Relaxed surfaces of SrGeAl3 (P4/mmm)

Miller indices refer to the conventional cell with roughly a = 4.3 Å, c = 11.8 Å. A slab's termination, or an adsorbate's site, needn't be the most stable one. Unless it was free, the lattice is the bulk crystal's, which may come from another functional.

A (001) slab (12 Al, 4 Ge and 4 Sr atoms), relaxed in r2SCAN:
20
Lattice="6.1673 0 0 0 6.1673 0 0 0 26.8838" pbc="T T F"
Sr 0 0 8.109
Ge 3.084 0 9.052
Ge 0 3.084 9.052
Al 1.609 1.609 10.592
Al 4.558 1.609 10.592
Al 1.609 4.558 10.592
Al 4.558 4.558 10.592
Al 0 0 12.027
Al 3.084 3.084 12.226
Sr 3.084 0 13.442
Sr 0 3.084 13.442
Al 0 0 14.658
Al 3.084 3.084 14.857
Al 1.474 1.474 16.291
Al 4.693 1.474 16.291
Al 1.474 4.693 16.291
Al 4.693 4.693 16.291
Ge 3.084 0 17.832
Ge 0 3.084 17.832
Sr 3.084 3.084 18.775

A (001) slab (6 Al, 2 Ge and 2 Sr atoms), relaxed in r2SCAN with the first 5 atoms held:
10
Lattice="4.361 0 0 0 4.361 0 0 0 25.4406" pbc="T T F"
Al 2.18 0 10.65
Al 0 2.18 10.65
Al 0 0 12.129
Sr 2.18 2.18 13.442
Al 0 0 14.754
Sr 0 0 8.133
Ge 2.18 2.18 9.023
Al 2.18 0 16.316
Al 0 2.18 16.316
Ge 2.18 2.18 17.764
